Relaxed structures: P-6m2 MoP(10-10) on Cmcm NbB(010)

1 cell of MoP(10-10) on 1 of NbB(010), with [0001] along [001]; the film is strained by +1.9% and −0.5% in the plane and −0.2% along its normal. The learned potential PET-MAD placed the film on the substrate, for up to three pairs of terminations. DFT then relaxed up to 6 Å on each side of the interface, with the rest of the substrate held and the rest of the film rigid, and the same atoms of each slab alone.

The strained slab of P-6m2 MoP(10-10) alone (5 Mo and 5 P atoms), relaxed in r2SCAN+rVV10:
10
Lattice="3.1642 0 0 0 3.2922 0 0 0 25.6" pbc="T T F"
P 0.793 0.009 6.826
Mo 2.377 1.655 7.844
P 0.794 1.655 9.663
Mo 2.376 0.009 10.581
P 0.794 0.009 12.438
Mo 2.376 1.655 13.36
P 0.791 1.656 15.23
Mo 2.375 0.008 16.145
P 0.793 0.005 18.055
Mo 2.375 1.652 18.732
